Relaxed structures from a DFT study of interstitial K at the Lomer edge dislocation in Si (Fd-3m)

They can include metastable forms and reference structures, such as a clean host or a free molecule. Learned potentials proposed many of the starting structures, and made any amorphous part.

The defect in the dipole's cell (KSi560, charge +1), relaxed in r2SCAN:
561
Lattice="19.118 -19.3038 -1.9265 19.1181 19.3038 1.9234 0 0 15.3992" pbc="T T T"
Si 19.202 -17.249 0
Si 21.218 -15.867 -0.001
Si 17.396 -15.838 0
Si 15.896 -11.673 0
Si 19.627 -11.74 -0.001
Si 23.466 -11.739 -0.002
Si 12.128 -11.546 0.001
Si 25.446 -10.379 0
Si 10.194 -10.285 0
Si 14.053 -10.286 -0.001
Si 17.786 -10.315 -0.001
Si 21.551 -10.349 -0.001
Si 8.273 -6.469 -0.001
Si 12.114 -6.468 -0.001
Si 15.824 -6.307 -0.002
Si 19.526 -6.195 -0.001
Si 23.383 -6.182 0.003
Si 27.331 -6.072 0.007
Si 31.293 -6.072 0.007
Si 10.193 -5.236 -0.001
Si 6.49 -5.02 -0.001
Si 13.897 -5.02 -0.001
Si 17.575 -4.814 -0.002
Si 21.389 -4.808 0
Si 25.274 -4.76 0.011
Si 33.35 -4.761 0.012
Si 29.312 -4.654 0.042
Si 9.003 -1.244 -0.001
Si 11.384 -1.244 0
Si 5.412 -0.765 0
Si 14.974 -0.765 -0.001
Si 1.544 -0.709 0.001
Si 18.844 -0.709 0
Si 22.714 -0.666 0.003
Si 35.911 -0.665 0.002
Si 26.648 -0.532 0.011
Si 31.978 -0.531 0.011
Si 18.85 -18.593 1.924
Si 17.582 -14.482 1.925
Si 21.395 -14.498 1.924
Si 19.534 -13.106 1.924
Si 23.396 -13.14 1.924
Si 15.839 -12.978 1.929
Si 10.194 -9.004 1.924
Si 14.051 -9.001 1.923
Si 17.784 -8.979 1.923
Si 21.546 -8.96 1.925
Si 25.441 -8.949 1.928
Si 29.312 -8.939 1.925
Si 8.261 -7.742 1.924
Si 12.126 -7.741 1.924
Si 15.895 -7.617 1.924
Si 19.627 -7.56 1.924
Si 23.464 -7.579 1.928
Si 27.367 -7.505 1.933
Si 10.193 -3.991 1.924
Si 6.583 -3.721 1.924
Si 13.804 -3.72 1.924
Si 17.386 -3.459 1.923
Si 21.211 -3.437 1.924
Si 25.156 -3.345 1.924
Si 33.469 -3.345 1.924
Si 29.312 -3.121 1.92
Si 8.505 -2.476 1.924
Si 11.882 -2.477 1.925
Si 4.987 -2.098 1.925
Si 15.4 -2.097 1.923
Si 19.195 -2.053 1.924
Si 23.051 -2.021 1.925
Si 35.573 -2.021 1.924
Si 27.052 -1.898 1.924
Si 31.572 -1.898 1.923
Si 7.939 1.893 1.925
Si 12.448 1.893 1.925
Si 3.939 2.02 1.925
Si 16.449 2.02 1.924
Si 20.304 2.055 1.925
Si 24.097 2.105 1.929
Si 34.528 2.106 1.928
Si 10.193 3.107 1.925
Si 6.044 3.34 1.925
Si 14.343 3.34 1.925
Si 18.288 3.437 1.925
Si 22.11 3.465 1.925
Si 25.67 3.752 1.935
Si 32.954 3.753 1.935
Si 29.312 4.024 1.937
Si 8.256 7.475 1.925
Si 12.132 7.475 1.925
Si 16.04 7.564 1.925
Si 19.879 7.563 1.924
Si 23.61 7.631 1.924
Si 27.378 7.758 1.925
Si 10.194 8.916 1.926
Si 14.059 8.924 1.926
Si 17.955 8.954 1.925
Si 21.72 8.989 1.923
Si 25.453 9.017 1.923
Si 23.681 12.997 1.923
Si 16.123 13.121 1.93
Si 19.98 13.108 1.924
Si 18.117 14.496 1.925
Si 21.93 14.489 1.923
Si 27.601 2.536 1.993
Si 31.023 2.535 1.993
Si 19.199 -17.25 3.848
Si 21.216 -15.869 3.848
Si 17.393 -15.841 3.848
Si 15.903 -11.664 3.849
Si 19.628 -11.74 3.849
Si 23.466 -11.739 3.85
Si 12.131 -11.538 3.849
Si 10.194 -10.281 3.849
Si 14.056 -10.281 3.849
Si 17.791 -10.309 3.849
Si 21.551 -10.349 3.85
Si 8.273 -6.469 3.85
Si 12.115 -6.468 3.849
Si 15.826 -6.306 3.849
Si 19.529 -6.193 3.848
Si 23.394 -6.17 3.848
Si 27.348 -6.042 3.848
Si 31.277 -6.042 3.848
Si 10.193 -5.236 3.849
Si 6.489 -5.02 3.849
Si 13.898 -5.02 3.849
Si 17.578 -4.813 3.848
Si 21.394 -4.807 3.849
Si 25.287 -4.744 3.848
Si 33.337 -4.744 3.849
Si 29.312 -4.58 3.849
Si 9.003 -1.244 3.849
Si 11.384 -1.245 3.849
Si 5.411 -0.766 3.85
Si 14.975 -0.765 3.848
Si 18.847 -0.71 3.849
Si 22.719 -0.667 3.849
Si 35.905 -0.667 3.848
Si 26.661 -0.545 3.849
Si 31.964 -0.545 3.849
Si 7.545 0.544 3.849
Si 12.841 0.544 3.849
Si 3.604 0.667 3.85
Si 16.783 0.668 3.849
Si 20.655 0.711 3.848
Si 24.526 0.767 3.849
Si 34.099 0.768 3.848
Si 10.194 4.567 3.85
Si 6.169 4.737 3.85
Si 14.218 4.736 3.85
Si 18.111 4.806 3.85
Si 19.972 6.197 3.85
Si 21.722 10.325 3.847
Si 25.454 10.302 3.847
Si 19.877 11.743 3.849
Si 23.611 11.686 3.848
Si 22.119 15.844 3.849
Si 18.295 15.867 3.85
Si 20.31 17.251 3.849
Si 25.446 -10.38 3.852
Si 1.541 -0.71 3.85
Si 28.121 1.242 3.864
Si 30.503 1.242 3.864
Si 21.924 4.821 3.85
Si 25.595 5.046 3.86
Si 33.029 5.046 3.859
Si 29.313 5.267 3.86
Si 8.232 6.029 3.85
Si 12.156 6.029 3.85
Si 16.109 6.163 3.85
Si 23.667 6.325 3.853
Si 27.385 6.488 3.852
Si 31.24 6.488 3.851
Si 17.96 10.342 3.851
Si 14.065 10.354 3.854
Si 16.042 11.724 3.855
Si 12.139 11.798 3.86
Si 18.85 -18.593 5.773
Si 17.581 -14.483 5.771
Si 21.394 -14.499 5.772
Si 19.533 -13.108 5.772
Si 23.394 -13.142 5.772
Si 15.838 -12.979 5.769
Si 10.194 -9.004 5.775
Si 14.052 -9.001 5.775
Si 17.785 -8.978 5.775
Si 21.55 -8.956 5.773
Si 25.447 -8.94 5.773
Si 29.312 -8.933 5.772
Si 8.261 -7.741 5.775
Si 12.126 -7.741 5.774
Si 15.896 -7.617 5.774
Si 19.629 -7.559 5.774
Si 23.469 -7.572 5.773
Si 27.375 -7.49 5.772
Si 10.193 -3.991 5.774
Si 6.583 -3.72 5.774
Si 13.805 -3.72 5.774
Si 17.387 -3.458 5.773
Si 21.214 -3.436 5.773
Si 25.161 -3.344 5.772
Si 33.464 -3.344 5.773
Si 29.313 -3.114 5.773
Si 8.505 -2.476 5.774
Si 11.882 -2.477 5.774
Si 4.986 -2.098 5.775
Si 15.401 -2.097 5.773
Si 19.197 -2.053 5.773
Si 23.055 -2.021 5.773
Si 35.569 -2.021 5.772
Si 27.057 -1.898 5.773
Si 31.568 -1.898 5.772
Si 7.939 1.893 5.774
Si 12.448 1.892 5.774
Si 3.938 2.019 5.774
Si 16.45 2.019 5.774
Si 20.307 2.054 5.773
Si 24.101 2.101 5.773
Si 34.524 2.102 5.772
Si 27.62 2.49 5.772
Si 31.004 2.49 5.773
Si 10.193 3.106 5.774
Si 6.044 3.34 5.774
Si 14.343 3.339 5.774
Si 18.29 3.435 5.773
Si 22.114 3.462 5.773
Si 25.693 3.728 5.773
Si 32.931 3.728 5.772
Si 29.312 4.002 5.772
Si 8.257 7.476 5.775
Si 12.131 7.476 5.775
Si 16.039 7.564 5.776
Si 19.878 7.563 5.775
Si 23.603 7.64 5.773
Si 27.375 7.765 5.773
Si 10.194 8.918 5.776
Si 14.059 8.924 5.778
Si 17.954 8.953 5.776
Si 21.714 8.995 5.774
Si 25.45 9.022 5.773
Si 23.68 12.997 5.773
Si 16.113 13.133 5.775
Si 19.976 13.11 5.774
Si 18.112 14.497 5.774
Si 21.927 14.49 5.774
Si 19.201 -17.249 7.697
Si 21.217 -15.868 7.697
Si 17.396 -15.838 7.697
Si 15.896 -11.673 7.698
Si 19.627 -11.741 7.697
Si 23.465 -11.74 7.695
Si 12.128 -11.546 7.697
Si 25.446 -10.38 7.693
Si 10.194 -10.285 7.698
Si 14.053 -10.286 7.698
Si 17.786 -10.315 7.698
Si 21.55 -10.35 7.695
Si 8.273 -6.469 7.7
Si 12.115 -6.468 7.699
Si 15.826 -6.306 7.699
Si 19.529 -6.193 7.698
Si 23.394 -6.17 7.697
Si 27.348 -6.042 7.697
Si 31.277 -6.042 7.697
Si 10.193 -5.235 7.699
Si 6.49 -5.02 7.699
Si 13.898 -5.02 7.699
Si 17.578 -4.813 7.698
Si 21.394 -4.807 7.698
Si 25.287 -4.744 7.696
Si 33.337 -4.745 7.697
Si 29.312 -4.58 7.696
Si 9.003 -1.244 7.699
Si 11.384 -1.245 7.699
Si 5.411 -0.766 7.699
Si 14.975 -0.765 7.698
Si 1.541 -0.71 7.699
Si 18.847 -0.71 7.698
Si 22.719 -0.667 7.697
Si 35.905 -0.667 7.696
Si 26.661 -0.545 7.696
Si 31.964 -0.545 7.696
Si 7.545 0.544 7.699
Si 12.841 0.544 7.699
Si 3.604 0.667 7.699
Si 16.783 0.667 7.698
Si 20.655 0.711 7.697
Si 24.526 0.767 7.697
Si 34.099 0.768 7.695
Si 28.121 1.243 7.681
Si 30.503 1.242 7.681
Si 10.194 4.566 7.699
Si 6.169 4.736 7.699
Si 14.219 4.736 7.699
Si 18.112 4.805 7.698
Si 21.925 4.82 7.697
Si 25.596 5.046 7.686
Si 33.028 5.046 7.685
Si 29.312 5.267 7.685
Si 8.232 6.028 7.699
Si 12.155 6.028 7.699
Si 16.111 6.161 7.699
Si 19.973 6.196 7.698
Si 23.667 6.325 7.693
Si 27.385 6.488 7.693
Si 31.24 6.488 7.693
Si 17.956 10.346 7.699
Si 21.721 10.326 7.7
Si 25.454 10.302 7.699
Si 14.059 10.364 7.699
Si 16.037 11.731 7.699
Si 19.876 11.744 7.699
Si 23.61 11.687 7.699
Si 12.131 11.814 7.699
Si 22.117 15.845 7.699
Si 18.292 15.868 7.699
Si 20.308 17.251 7.698
Si 18.854 -18.591 9.622
Si 17.581 -14.482 9.622
Si 21.394 -14.498 9.622
Si 19.533 -13.106 9.622
Si 23.395 -13.14 9.621
Si 15.832 -12.984 9.623
Si 10.194 -9.006 9.623
Si 14.05 -9.004 9.623
Si 17.782 -8.981 9.623
Si 21.546 -8.961 9.62
Si 25.441 -8.95 9.617
Si 29.312 -8.939 9.62
Si 8.261 -7.743 9.624
Si 12.126 -7.743 9.623
Si 15.894 -7.619 9.623
Si 19.626 -7.561 9.622
Si 23.464 -7.58 9.617
Si 27.366 -7.505 9.611
Si 10.193 -3.991 9.624
Si 6.583 -3.72 9.624
Si 13.804 -3.72 9.624
Si 17.386 -3.458 9.623
Si 21.211 -3.437 9.622
Si 25.156 -3.345 9.621
Si 33.469 -3.345 9.621
Si 29.312 -3.121 9.625
Si 8.505 -2.476 9.624
Si 11.882 -2.477 9.624
Si 4.987 -2.097 9.624
Si 15.4 -2.097 9.623
Si 19.195 -2.052 9.623
Si 23.051 -2.021 9.621
Si 35.572 -2.021 9.62
Si 27.053 -1.898 9.622
Si 31.572 -1.898 9.621
Si 7.939 1.893 9.624
Si 12.448 1.893 9.623
Si 3.939 2.02 9.624
Si 16.449 2.02 9.623
Si 20.305 2.055 9.621
Si 24.098 2.105 9.617
Si 34.528 2.106 9.615
Si 27.602 2.535 9.552
Si 31.023 2.535 9.552
Si 10.193 3.106 9.624
Si 6.044 3.34 9.623
Si 14.343 3.339 9.624
Si 18.289 3.436 9.623
Si 22.111 3.465 9.622
Si 25.671 3.752 9.611
Si 32.954 3.752 9.61
Si 29.312 4.024 9.608
Si 8.256 7.476 9.623
Si 12.131 7.476 9.623
Si 16.04 7.563 9.622
Si 19.88 7.563 9.622
Si 23.61 7.63 9.622
Si 27.378 7.757 9.621
Si 10.194 8.918 9.622
Si 14.06 8.924 9.62
Si 17.956 8.953 9.622
Si 21.72 8.989 9.623
Si 25.453 9.017 9.622
Si 23.68 12.997 9.623
Si 16.113 13.133 9.624
Si 19.976 13.111 9.624
Si 18.111 14.497 9.623
Si 21.927 14.49 9.623
Si 19.2 -17.249 11.548
Si 21.217 -15.867 11.547
Si 17.396 -15.836 11.548
Si 15.896 -11.673 11.548
Si 19.627 -11.74 11.547
Si 23.466 -11.739 11.546
Si 12.127 -11.548 11.548
Si 25.446 -10.379 11.545
Si 10.194 -10.285 11.549
Si 14.052 -10.288 11.548
Si 17.786 -10.315 11.548
Si 21.55 -10.349 11.546
Si 8.273 -6.47 11.549
Si 12.114 -6.469 11.548
Si 15.824 -6.308 11.548
Si 19.525 -6.196 11.547
Si 23.383 -6.182 11.541
Si 27.331 -6.072 11.538
Si 31.293 -6.072 11.538
Si 10.193 -5.236 11.549
Si 6.491 -5.021 11.549
Si 13.897 -5.021 11.548
Si 17.575 -4.814 11.547
Si 21.388 -4.809 11.545
Si 25.274 -4.761 11.533
Si 33.35 -4.761 11.534
Si 29.312 -4.654 11.503
Si 9.003 -1.244 11.548
Si 11.384 -1.244 11.549
Si 5.412 -0.765 11.549
Si 14.974 -0.764 11.548
Si 1.543 -0.709 11.548
Si 18.845 -0.709 11.547
Si 22.714 -0.666 11.543
Si 35.91 -0.665 11.542
Si 26.648 -0.532 11.535
Si 31.978 -0.531 11.534
Si 7.546 0.544 11.549
Si 12.841 0.544 11.548
Si 3.605 0.668 11.549
Si 16.782 0.668 11.548
Si 20.652 0.713 11.547
Si 24.517 0.777 11.546
Si 34.109 0.779 11.544
Si 28.08 1.332 11.466
Si 30.544 1.332 11.466
Si 10.194 4.567 11.548
Si 6.169 4.737 11.548
Si 14.219 4.736 11.548
Si 18.112 4.806 11.548
Si 21.926 4.82 11.547
Si 25.604 5.037 11.546
Si 33.02 5.038 11.546
Si 29.312 5.255 11.543
Si 8.231 6.029 11.548
Si 12.156 6.029 11.548
Si 16.11 6.163 11.548
Si 19.973 6.197 11.548
Si 23.674 6.319 11.547
Si 27.388 6.484 11.546
Si 31.236 6.484 11.545
Si 17.96 10.342 11.546
Si 21.723 10.323 11.547
Si 25.456 10.299 11.548
Si 14.065 10.354 11.544
Si 16.042 11.723 11.543
Si 19.879 11.742 11.547
Si 23.612 11.685 11.547
Si 12.14 11.798 11.538
Si 22.119 15.845 11.548
Si 18.295 15.867 11.548
Si 20.31 17.251 11.548
Si 18.854 -18.59 13.474
Si 17.581 -14.482 13.474
Si 21.394 -14.498 13.473
Si 19.533 -13.106 13.473
Si 23.395 -13.14 13.472
Si 15.832 -12.984 13.473
Si 10.194 -9.006 13.474
Si 14.05 -9.004 13.473
Si 17.783 -8.981 13.473
Si 21.547 -8.959 13.472
Si 25.442 -8.948 13.472
Si 29.312 -8.942 13.472
Si 8.261 -7.743 13.474
Si 12.126 -7.743 13.473
Si 15.894 -7.619 13.473
Si 19.627 -7.561 13.472
Si 23.466 -7.577 13.472
Si 27.371 -7.506 13.472
Si 10.193 -3.991 13.473
Si 6.586 -3.721 13.474
Si 13.801 -3.721 13.473
Si 17.377 -3.46 13.472
Si 21.187 -3.443 13.472
Si 25.062 -3.394 13.472
Si 33.563 -3.394 13.472
Si 29.311 -3.322 13.472
Si 8.506 -2.476 13.473
Si 11.88 -2.477 13.474
Si 4.992 -2.097 13.474
Si 15.395 -2.096 13.473
Si 19.182 -2.052 13.473
Si 23.012 -2.018 13.472
Si 26.926 -1.977 13.472
Si 31.699 -1.975 13.472
Si 35.612 -2.018 13.472
K 29.312 -0.366 13.472
Si 7.939 1.893 13.474
Si 12.448 1.893 13.474
Si 3.938 2.02 13.474
Si 16.45 2.02 13.473
Si 20.306 2.055 13.473
Si 24.098 2.107 13.473
Si 34.527 2.108 13.471
Si 27.619 2.508 13.472
Si 31.006 2.507 13.472
Si 10.193 3.107 13.474
Si 6.044 3.341 13.473
Si 14.343 3.34 13.474
Si 18.289 3.437 13.473
Si 22.111 3.467 13.473
Si 25.688 3.737 13.473
Si 32.936 3.737 13.472
Si 29.312 4.016 13.472
Si 8.256 7.475 13.473
Si 12.132 7.475 13.473
Si 16.04 7.564 13.473
Si 19.879 7.563 13.473
Si 23.61 7.63 13.472
Si 27.379 7.755 13.472
Si 10.194 8.916 13.472
Si 14.059 8.924 13.472
Si 17.955 8.954 13.473
Si 21.72 8.989 13.473
Si 25.454 9.016 13.473
Si 23.682 12.996 13.472
Si 16.123 13.121 13.468
Si 19.98 13.107 13.472
Si 18.117 14.495 13.471
Si 21.93 14.489 13.473
Si 7.546 0.544 15.399
Si 12.841 0.544 15.399
Si 3.606 0.668 15.4
Si 16.782 0.668 15.398
Si 20.652 0.713 15.399
Si 24.516 0.777 15.4
Si 34.109 0.779 15.398
Si 10.194 4.567 15.399
Si 6.169 4.737 15.399
Si 14.219 4.736 15.399
Si 18.112 4.806 15.398
Si 21.926 4.82 15.399
Si 25.604 5.038 15.398
Si 33.02 5.038 15.398
Si 29.312 5.255 15.401
Si 8.231 6.029 15.399
Si 12.156 6.029 15.399
Si 16.11 6.163 15.399
Si 19.973 6.197 15.399
Si 23.674 6.319 15.398
Si 27.388 6.484 15.399
Si 31.236 6.484 15.399
Si 17.959 10.343 15.399
Si 21.723 10.323 15.398
Si 25.456 10.299 15.397
Si 14.064 10.355 15.399
Si 16.04 11.726 15.399
Si 19.878 11.742 15.398
Si 23.612 11.685 15.397
Si 12.135 11.798 15.399
Si 22.128 15.843 15.398
Si 18.319 15.861 15.398
Si 20.323 17.252 15.398
Si 28.08 1.332 15.478
Si 30.544 1.332 15.479
